Relaxed point defects in NiPdSi2 (Pmc21)

Each is one defect in a periodic cell, named by the atoms that it adds and removes. Nearby atoms may have rearranged, and its site needn't be the most stable one. Unless it was free, the lattice is the bulk crystal's, which may come from another functional.

Zr in place of one Ni atom (Ni15Pd16Si32Zr), relaxed in r2SCAN:
64
Lattice="-6.7318 5.8877 5.3755 -6.7318 5.8877 -5.3755 -6.7318 -5.8877 -5.3755" pbc="T T T"
Si -13.459 1.916 -8.764
Ni -10.112 -0.339 -8.062
Si -11.761 0.909 -7.028
Si -10.192 -1.734 -6.303
Si -16.844 4.1 -6.29
Si -10.075 4.1 -6.29
Si -13.46 4.096 -6.238
Ni -13.46 0.319 -5.353
Ni -10.117 0.344 -5.386
Pd -8.606 -3.202 -5.311
Pd -8.426 2.494 -5.336
Pd -15.152 2.571 -5.304
Pd -11.767 2.571 -5.304
Si -8.402 -0.894 -4.416
Si -18.527 4.886 -4.36
Si -8.393 4.886 -4.36
Si -15.199 5.021 -4.384
Si -11.72 5.021 -4.384
Si -11.774 -0.892 -4.34
Si -6.728 1.738 -3.615
Si -13.459 1.805 -3.593
Si -10.056 1.807 -3.615
Si -16.852 7.663 -3.563
Si -13.459 7.672 -3.601
Si -10.067 7.663 -3.564
Ni -9.981 -0.364 -2.76
Ni -3.475 -0.363 -2.759
Ni -6.728 -0.341 -2.663
Ni -13.46 5.544 -2.698
Ni -10.075 5.548 -2.686
Ni -6.728 5.598 -2.651
Pd -8.411 -2.508 -2.597
Pd -5.045 -2.508 -2.596
Pd -15.114 3.344 -2.638
Pd -11.805 3.344 -2.638
Pd -8.352 3.292 -2.634
Pd -5.103 3.292 -2.634
Si -11.532 0.95 -1.862
Si -15.144 6.738 -1.698
Si -11.775 6.738 -1.698
Si -8.427 6.797 -1.653
Si -8.393 0.855 -1.63
Si -5.063 0.854 -1.63
Si -13.46 4.045 -0.873
Si -6.728 4.075 -0.871
Si -9.995 4.154 -0.927
Si -13.459 9.894 -0.904
Zr -13.46 0.619 -0.174
Ni -10.218 0.309 0.008
Ni -6.728 0.315 0.029
Ni -3.238 0.309 0.008
Ni -13.46 6.189 -0.03
Ni -10.07 6.231 -0.011
Pd -11.761 8.382 0.039
Pd -8.45 2.538 0.055
Pd -5.006 2.538 0.055
Pd -11.582 2.686 0.065
Si -11.785 4.994 0.96
Si -8.414 4.996 1.035
Si -10.131 7.694 1.761
Ni -6.728 5.6 2.641
Pd -8.408 3.293 2.74
Pd -5.048 3.293 2.741
Si -8.655 6.838 3.514

Zr in place of one Pd atom (Ni16Pd15Si32Zr), relaxed in r2SCAN:
64
Lattice="-6.7318 5.8877 5.3755 -6.7318 5.8877 -5.3755 -6.7318 -5.8877 -5.3755" pbc="T T T"
Si -13.618 1.73 -8.839
Ni -10.08 -0.365 -8.017
Si -11.776 0.872 -7.058
Si -10.042 -1.835 -6.268
Si -16.807 4.102 -6.27
Si -13.448 4.112 -6.308
Si -10.105 4.113 -6.308
Ni -6.821 -5.611 -5.35
Ni -13.453 0.3 -5.382
Ni -10.1 0.3 -5.382
Ni -6.745 0.415 -5.371
Pd -8.305 -3.323 -5.326
Pd -15.105 2.555 -5.326
Pd -11.777 2.56 -5.337
Pd -8.448 2.555 -5.326
Si -11.777 -0.919 -4.409
Si -8.393 -0.885 -4.393
Si -15.085 4.957 -4.379
Si -11.777 5.005 -4.393
Si -8.468 4.957 -4.378
Si -18.508 5.069 -4.378
Si -13.454 1.769 -3.607
Si -10.1 1.769 -3.606
Si -6.733 1.842 -3.586
Si -13.458 7.706 -3.623
Si -10.096 7.707 -3.622
Si -16.667 7.617 -3.464
Ni -10.077 -0.361 -2.745
Ni -6.714 -0.295 -2.711
Pd -11.777 3.297 -2.674
Ni -13.429 5.599 -2.694
Ni -10.125 5.599 -2.694
Pd -5.044 -2.591 -2.611
Pd -8.47 -2.523 -2.63
Pd -15.106 3.337 -2.641
Pd -8.447 3.337 -2.641
Pd -5.044 3.355 -2.646
Ni -6.741 5.523 -2.642
Si -11.778 0.798 -1.807
Si -8.432 0.893 -1.696
Si -5.044 0.913 -1.699
Si -15.128 6.769 -1.67
Si -11.777 6.83 -1.674
Si -8.425 6.769 -1.671
Si -6.779 4.052 -0.894
Si -13.421 4.193 -0.903
Si -10.133 4.193 -0.904
Si -13.479 9.99 -0.895
Ni -10.002 0.277 0.024
Ni -6.732 0.346 -0.009
Ni -3.358 0.346 -0.008
Pd -8.516 2.565 0.049
Pd -5.045 2.562 0.032
Ni -10.076 6.303 0.003
Pd -11.777 8.497 0.043
Zr -11.777 2.418 0.154
Si -11.776 5.027 0.95
Si -8.429 5.003 0.981
Si -10.089 7.729 1.788
Ni -6.745 5.526 2.629
Pd -5.045 3.346 2.724
Pd -8.353 3.365 2.746
Ni -10.106 5.593 2.665
Si -8.388 6.781 3.68

Zr in place of one Si atom (Ni16Pd16Si31Zr), relaxed in r2SCAN:
64
Lattice="-6.7318 5.8877 5.3755 -6.7318 5.8877 -5.3755 -6.7318 -5.8877 -5.3755" pbc="T T T"
Si -13.514 1.77 -9.023
Zr -11.781 0.493 -7.033
Si -10.041 -1.679 -6.332
Si -16.827 4.067 -6.285
Si -13.4 4.08 -6.303
Si -10.161 4.08 -6.303
Ni -6.746 0.339 -5.382
Pd -8.473 -3.311 -5.325
Pd -15.126 2.568 -5.326
Pd -11.781 2.556 -5.273
Pd -8.435 2.568 -5.326
Ni -13.596 0.339 -5.162
Ni -9.965 0.339 -5.162
Si -15 4.941 -4.509
Si -8.561 4.941 -4.509
Si -11.781 -0.792 -4.355
Si -18.512 5.037 -4.439
Si -8.344 -0.911 -4.296
Si -11.781 5.025 -4.279
Si -6.722 1.817 -3.596
Si -16.779 7.658 -3.648
Si -13.44 7.699 -3.591
Si -10.121 7.699 -3.591
Si -13.419 1.806 -3.505
Si -10.142 1.806 -3.505
Ni -16.581 5.474 -2.977
Ni -6.98 5.474 -2.977
Pd -5.049 -2.638 -2.651
Ni -6.647 -0.323 -2.696
Ni -3.45 -0.323 -2.696
Ni -13.53 5.588 -2.662
Ni -10.031 5.588 -2.662
Pd -8.404 -2.567 -2.63
Ni -10.07 -0.319 -2.633
Pd -15.091 3.297 -2.646
Pd -8.47 3.297 -2.646
Pd -11.781 3.375 -2.588
Pd -5.049 3.435 -2.635
Si -8.341 0.888 -1.68
Si -5.049 1.004 -1.715
Si -15.254 6.77 -1.655
Si -11.781 6.768 -1.69
Si -8.307 6.77 -1.655
Si -11.781 0.854 -1.629
Si -6.789 4.209 -0.956
Si -13.48 4.1 -0.88
Si -10.082 4.1 -0.88
Si -13.466 9.954 -0.91
Ni -13.534 0.311 -0.082
Ni -10.027 0.311 -0.082
Ni -6.624 0.353 -0.017
Ni -3.473 0.353 -0.017
Pd -5.049 2.645 0.029
Ni -10.083 6.227 -0.006
Pd -11.781 8.446 0.043
Pd -11.781 2.556 0.053
Pd -8.357 2.576 0.051
Si -11.781 4.983 0.971
Si -8.485 4.977 1.079
Si -10.108 7.705 1.78
Pd -8.425 3.321 2.746
Pd -5.049 3.356 2.706
Ni -6.759 5.569 2.743
Si -8.488 6.776 3.696
